Relaxed structures from a DFT study of a neutral Sb atom on Si's site in clean Si(001)-2×1, strained by −1.5% in its plane

They can include metastable forms and reference structures, such as a clean host or a free molecule. Learned potentials proposed many of the starting structures, and made any amorphous part.

A slab (H32SbSi223, net moment 1 μB), relaxed in r2SCAN+rVV10 with the first 64 atoms held:
256
Lattice="15.1441 0 0 0 15.1441 0 0 0 32.5" pbc="T T F"
H 1.122 1.893 6
H 2.664 1.893 6
H 4.908 1.893 6
H 6.45 1.893 6
H 8.694 1.893 6
H 10.236 1.893 6
H 12.48 1.893 6
H 14.022 1.893 6
H 1.122 5.679 6
H 2.664 5.679 6
H 4.908 5.679 6
H 6.45 5.679 6
H 8.694 5.679 6
H 10.236 5.679 6
H 12.48 5.679 6
H 14.022 5.679 6
H 1.122 9.465 6
H 2.664 9.465 6
H 4.908 9.465 6
H 6.45 9.465 6
H 8.694 9.465 6
H 10.236 9.465 6
H 12.48 9.465 6
H 14.022 9.465 6
H 1.122 13.251 6
H 2.664 13.251 6
H 4.908 13.251 6
H 6.45 13.251 6
H 8.694 13.251 6
H 10.236 13.251 6
H 12.48 13.251 6
H 14.022 13.251 6
Si 0 1.893 6.98
Si 3.786 1.893 6.98
Si 7.572 1.893 6.98
Si 11.358 1.893 6.98
Si 0 5.679 6.98
Si 3.786 5.679 6.98
Si 7.572 5.679 6.98
Si 11.358 5.679 6.98
Si 0 9.465 6.98
Si 3.786 9.465 6.98
Si 7.572 9.465 6.98
Si 11.358 9.465 6.98
Si 0 13.251 6.98
Si 3.786 13.251 6.98
Si 7.572 13.251 6.98
Si 11.358 13.251 6.98
Si 0 0 8.354
Si 3.786 0 8.354
Si 7.572 0 8.354
Si 11.358 0 8.354
Si 0 3.786 8.354
Si 3.786 3.786 8.354
Si 7.572 3.786 8.354
Si 11.358 3.786 8.354
Si 0 7.572 8.354
Si 3.786 7.572 8.354
Si 7.572 7.572 8.354
Si 11.358 7.572 8.354
Si 0 11.358 8.354
Si 3.786 11.358 8.354
Si 7.572 11.358 8.354
Si 11.358 11.358 8.354
Si 1.893 0 9.725
Si 5.679 0 9.731
Si 9.466 0 9.724
Si 13.251 0 9.732
Si 1.893 3.784 9.726
Si 5.674 3.769 9.723
Si 9.47 3.769 9.715
Si 13.251 3.784 9.734
Si 1.893 7.572 9.727
Si 5.681 7.572 9.728
Si 9.463 7.572 9.721
Si 13.251 7.572 9.734
Si 1.893 11.36 9.726
Si 5.674 11.375 9.723
Si 9.47 11.375 9.715
Si 13.251 11.36 9.734
Si 1.891 1.892 11.099
Si 5.676 1.888 11.116
Si 9.469 1.887 11.103
Si 13.253 1.892 11.112
Si 1.888 5.678 11.097
Si 5.644 5.666 11.086
Si 9.5 5.666 11.073
Si 13.255 5.678 11.112
Si 1.888 9.466 11.098
Si 5.644 9.479 11.086
Si 9.5 9.478 11.073
Si 13.255 9.466 11.112
Si 1.891 13.253 11.099
Si 5.676 13.257 11.116
Si 9.469 13.257 11.103
Si 13.253 13.253 11.112
Si 7.58 5.521 12.377
Si 7.579 9.623 12.377
Si 0.008 1.891 12.484
Si 3.774 1.889 12.483
Si 7.58 1.872 12.481
Si 11.354 1.889 12.483
Si 0.008 5.677 12.487
Si 3.768 5.669 12.489
Si 11.359 5.669 12.49
Si 0.008 9.467 12.487
Si 3.768 9.476 12.49
Si 11.359 9.475 12.491
Si 0.008 13.253 12.484
Si 3.774 13.256 12.483
Si 7.58 13.272 12.481
Si 11.354 13.256 12.483
Si 0.01 0 13.862
Si 3.767 0 13.864
Si 7.582 0 13.873
Si 11.345 0 13.864
Si 7.589 3.742 13.88
Si 0.017 3.783 13.861
Si 3.768 3.778 13.864
Si 11.357 3.778 13.864
Si 0.01 7.572 13.859
Si 3.725 7.572 13.851
Sb 7.583 7.572 13.876
Si 11.386 7.572 13.853
Si 0.017 11.361 13.861
Si 3.768 11.367 13.864
Si 7.589 11.402 13.88
Si 11.357 11.367 13.864
Si 5.671 0 15.215
Si 13.25 0 15.214
Si 5.672 3.779 15.213
Si 13.261 3.783 15.217
Si 13.268 7.572 15.225
Si 5.672 11.366 15.213
Si 13.261 11.362 15.217
Si 1.887 0 15.267
Si 9.466 0 15.268
Si 1.892 3.783 15.27
Si 9.481 3.779 15.268
Si 1.869 7.572 15.278
Si 5.509 7.572 15.339
Si 1.892 11.361 15.27
Si 9.481 11.366 15.267
Si 9.628 7.572 15.393
Si 5.677 1.889 16.587
Si 13.253 1.89 16.583
Si 5.664 5.641 16.62
Si 13.255 5.673 16.584
Si 5.664 9.503 16.621
Si 13.256 9.471 16.584
Si 5.677 13.255 16.587
Si 13.253 13.254 16.582
Si 1.891 1.89 16.656
Si 9.468 1.889 16.661
Si 9.482 5.641 16.697
Si 1.89 5.674 16.658
Si 1.89 9.47 16.658
Si 9.483 9.503 16.696
Si 1.891 13.254 16.657
Si 9.468 13.255 16.661
Si 3.82 1.891 17.997
Si 7.535 1.893 17.995
Si 11.401 1.891 17.997
Si 15.107 1.892 17.997
Si 3.805 5.668 18.02
Si 7.535 5.679 18.011
Si 11.418 5.667 18.02
Si 15.107 5.675 18.001
Si 3.805 9.476 18.02
Si 7.535 9.465 18.01
Si 11.418 9.476 18.02
Si 15.107 9.469 18
Si 3.82 13.253 17.997
Si 7.535 13.251 17.995
Si 11.401 13.253 17.997
Si 15.106 13.251 17.997
Si 3.864 0 19.375
Si 7.538 0 19.37
Si 11.438 0 19.376
Si 15.11 0 19.371
Si 3.813 3.774 19.385
Si 7.495 3.78 19.38
Si 11.402 3.774 19.386
Si 15.066 3.782 19.377
Si 3.862 7.572 19.381
Si 7.538 7.572 19.382
Si 11.44 7.572 19.382
Si 15.109 7.572 19.37
Si 3.814 11.371 19.385
Si 7.495 11.364 19.38
Si 11.402 11.371 19.385
Si 15.066 11.362 19.377
Si 1.915 -0.001 20.635
Si 9.488 0 20.633
Si 1.864 3.781 20.645
Si 9.445 3.785 20.639
Si 1.913 7.571 20.637
Si 9.492 7.572 20.64
Si 1.864 11.364 20.645
Si 9.445 11.36 20.638
Si 5.709 0 20.856
Si 13.283 -0.001 20.859
Si 5.649 3.784 20.861
Si 13.229 3.781 20.868
Si 5.706 7.572 20.863
Si 13.285 7.572 20.863
Si 5.65 11.36 20.861
Si 13.229 11.363 20.868
Si 1.891 1.888 21.989
Si 9.465 1.891 21.984
Si 1.892 5.679 21.988
Si 9.466 5.679 21.987
Si 1.892 9.465 21.984
Si 9.467 9.467 21.985
Si 1.891 13.256 21.992
Si 9.465 13.253 21.986
Si 5.68 1.891 22.272
Si 13.255 1.888 22.278
Si 5.679 5.678 22.273
Si 13.254 5.678 22.275
Si 5.68 9.467 22.273
Si 13.253 9.466 22.275
Si 5.681 13.253 22.273
Si 13.255 13.255 22.279
Si 3.684 1.781 23.53
Si 11.254 1.78 23.529
Si 0.105 1.998 23.538
Si 7.676 2 23.529
Si 0.104 5.567 23.535
Si 7.676 5.567 23.529
Si 3.683 5.792 23.531
Si 11.256 5.791 23.53
Si 3.682 9.356 23.528
Si 11.255 9.355 23.53
Si 0.105 9.574 23.532
Si 7.677 9.575 23.528
Si 0.104 13.142 23.54
Si 7.676 13.14 23.53
Si 3.685 13.366 23.532
Si 11.255 13.364 23.53
Si 2.806 3.787 24.275
Si 10.375 3.786 24.27
Si 0.987 7.57 24.278
Si 8.556 7.57 24.274
Si 2.805 11.361 24.274
Si 10.375 11.36 24.273
Si 0.99 15.142 24.286
Si 8.556 15.142 24.277
Si 3.205 0.003 25.028
Si 10.769 0.001 25.022
Si 0.594 3.783 25.023
Si 8.164 3.783 25.018
Si 3.2 7.575 25.023
Si 10.768 7.573 25.02
Si 0.594 11.355 25.023
Si 8.163 11.356 25.019
